Relaxed crystal structures

ScCo2NiB (P4/mmm), relaxed in r2SCAN:
{"group": "P4/mmm", "cell": {"a": 3.871, "c": 3.885}, "sites": [["Sc", "1a", 0, 0, 0], ["Ni", "1c", 0.5, 0.5, 0], ["Co", "2e", 0, 0.5, 0.5], ["B", "1d", 0.5, 0.5, 0.5]]}
